Relaxed surfaces of ZnAlAsS (R3m)

Miller indices refer to the conventional cell with roughly a = 4.0 Å, c = 19.3 Å. A slab's termination, or an adsorbate's site, needn't be the most stable one. Unless it was free, the lattice is the bulk crystal's, which may come from another functional.

A (11-20) slab (7 Al, 7 As, 7 S and 7 Zn atoms), relaxed in r2SCAN:
28
Lattice="6.7494 0 0 -2.2912 6.4143 0 0 0 25.7373" pbc="T T F"
As 2.067 5.684 6.637
S 0.036 2.382 7.041
Al 1.964 3.441 7.403
Zn 6.428 0.109 7.488
Al 1.095 6.32 8.786
As 3.416 2.335 8.93
Zn -1.079 3.192 8.949
S -1.094 5.58 9.003
S 0.07 2.373 10.927
Al 2.245 3.148 10.912
As 2.203 5.572 10.853
Zn -2.259 6.376 10.952
As 3.403 2.35 12.869
Zn -1.072 3.165 12.869
S -1.091 5.574 12.869
Al 1.086 6.346 12.869
S 0.07 2.373 14.811
Al 2.245 3.148 14.826
Zn -2.259 6.376 14.785
As 2.203 5.572 14.884
S -1.094 5.58 16.734
As 3.416 2.335 16.807
Zn -1.079 3.192 16.788
Al 1.095 6.32 16.951
Zn 6.428 0.109 18.249
Al 1.964 3.441 18.335
S 0.036 2.382 18.696
As 2.067 5.684 19.1

A (01-18) slab (7 Al, 7 As, 7 S and 7 Zn atoms), relaxed in r2SCAN with the first 12 atoms held:
28
Lattice="3.9324 0 0 0 11.0849 0 0 0 25.7185" pbc="T T F"
As 1.966 1.251 10.891
Zn 0 5.427 10.919
S 1.966 6.825 10.937
Al 0 10.939 10.876
Al 1.966 8.149 12.828
As 0 9.545 12.844
Zn 1.966 2.636 12.871
S 0 4.035 12.89
S 1.966 1.245 14.843
Al 0 5.359 14.781
As 1.966 6.755 14.797
Zn 0 10.931 14.824
As 1.966 7.103 6.657
S 1.966 1.257 7.038
Al 0 5.924 7.324
Zn 0 0.201 7.572
Al 1.966 2.657 8.886
As 0 4.071 8.879
Zn 1.966 8.105 8.864
S 0 9.536 9.042
S 0 9.52 16.745
Al 1.966 2.54 16.822
As 0 3.957 16.774
Zn 1.966 8.098 16.827
Al 0 0.107 18.236
Zn 0 5.843 18.285
S 1.966 6.932 18.809
As 1.966 1.243 18.93
